Relaxed surfaces of MnGa2 (P4/mmm)

Miller indices refer to the conventional cell with roughly a = 2.8 Å, c = 5.9 Å. A slab's termination, or an adsorbate's site, needn't be the most stable one. Unless it was free, the lattice is the bulk crystal's, which may come from another functional.

A (001) slab (4 Ga and 2 Mn atoms), relaxed in RPBE:
6
Lattice="2.7704 0 0 0 2.7704 0 0 0 23.9827" pbc="T T F"
Ga 1.385 1.385 7.136
Mn 0 0 8.912
Ga 1.385 1.385 10.697
Ga 1.385 1.385 13.286
Mn 0 0 15.07
Ga 1.385 1.385 16.846

A (001) slab with H added as an adsorbate (16 Ga, 1 H and 8 Mn atoms, net moment 0.7 μB), relaxed in RPBE with the first 16 atoms held:
25
Lattice="5.5409 0 0 0 5.5409 0 0 0 23.9827" pbc="T T F"
Ga 1.385 1.385 5.886
Ga 4.156 1.385 5.886
Ga 1.385 4.156 5.886
Ga 4.156 4.156 5.886
Mn 0 0 7.662
Mn 2.77 0 7.662
Mn 0 2.77 7.662
Mn 2.77 2.77 7.662
Ga 1.385 1.385 9.447
Ga 4.156 1.385 9.447
Ga 1.385 4.156 9.447
Ga 4.156 4.156 9.447
Ga 1.385 1.385 12.036
Ga 4.156 1.385 12.036
Ga 1.385 4.156 12.036
Ga 4.156 4.156 12.036
Mn 0.022 0.022 13.815
Mn 2.749 0.022 13.815
Mn 0.022 2.749 13.815
Mn 2.749 2.749 13.815
Ga 4.156 1.385 15.478
Ga 1.385 4.156 15.478
Ga 4.156 4.156 15.529
Ga 1.385 1.385 15.697
H 1.385 1.385 17.273

A (001) slab with OH added as an adsorbate (16 Ga, 1 H, 8 Mn and 1 O atoms, net moment 0.9 μB), relaxed in RPBE with the first 16 atoms held:
26
Lattice="5.5409 0 0 0 5.5409 0 0 0 23.9827" pbc="T T F"
Ga 1.385 1.385 5.886
Ga 4.156 1.385 5.886
Ga 1.385 4.156 5.886
Ga 4.156 4.156 5.886
Mn 0 0 7.662
Mn 2.77 0 7.662
Mn 0 2.77 7.662
Mn 2.77 2.77 7.662
Ga 1.385 1.385 9.447
Ga 4.156 1.385 9.447
Ga 1.385 4.156 9.447
Ga 4.156 4.156 9.447
Ga 1.385 1.385 12.036
Ga 4.156 1.385 12.036
Ga 1.385 4.156 12.036
Ga 4.156 4.156 12.036
Mn 0.024 0 13.789
Mn 2.743 0 13.797
Mn 0.013 2.77 13.846
Mn 2.758 2.77 13.851
Ga 4.155 1.358 15.503
Ga 4.155 4.183 15.503
Ga 1.387 1.36 15.564
Ga 1.387 4.181 15.564
O 1.469 0 17.145
H 0.622 0 17.63

A (001) slab with OH added as an adsorbate (16 Ga, 1 H, 8 Mn and 1 O atoms, net moment 0.6 μB), relaxed in RPBE with the first 16 atoms held:
26
Lattice="5.5409 0 0 0 5.5409 0 0 0 23.9827" pbc="T T F"
Ga 1.385 1.385 5.886
Ga 4.156 1.385 5.886
Ga 1.385 4.156 5.886
Ga 4.156 4.156 5.886
Mn 0 0 7.662
Mn 2.77 0 7.662
Mn 0 2.77 7.662
Mn 2.77 2.77 7.662
Ga 1.385 1.385 9.447
Ga 4.156 1.385 9.447
Ga 1.385 4.156 9.447
Ga 4.156 4.156 9.447
Ga 1.385 1.385 12.036
Ga 4.156 1.385 12.036
Ga 1.385 4.156 12.036
Ga 4.156 4.156 12.036
Mn 0.013 0.016 13.817
Mn 2.754 0.017 13.821
Mn 0.023 2.747 13.827
Mn 2.755 2.757 13.817
Ga 4.159 1.386 15.475
Ga 1.385 4.152 15.474
Ga 4.16 4.151 15.544
Ga 1.397 1.373 15.649
O 1.17 1.601 17.492
H 1.743 1.015 18.013

A (001) slab (16 Ga and 8 Mn atoms), relaxed in RPBE with the first 16 atoms held:
24
Lattice="5.5409 0 0 0 5.5409 0 0 0 23.9827" pbc="T T F"
Ga 1.385 1.385 5.886
Ga 4.156 1.385 5.886
Ga 1.385 4.156 5.886
Ga 4.156 4.156 5.886
Mn 0 0 7.662
Mn 2.77 0 7.662
Mn 0 2.77 7.662
Mn 2.77 2.77 7.662
Ga 1.385 1.385 9.447
Ga 4.156 1.385 9.447
Ga 1.385 4.156 9.447
Ga 4.156 4.156 9.447
Ga 1.385 1.385 12.036
Ga 4.156 1.385 12.036
Ga 1.385 4.156 12.036
Ga 4.156 4.156 12.036
Mn 0.001 0 13.816
Mn 2.769 0 13.817
Mn 0.001 2.77 13.817
Mn 2.77 2.77 13.818
Ga 1.385 1.385 15.593
Ga 4.156 1.384 15.589
Ga 1.385 4.156 15.593
Ga 4.156 4.156 15.589
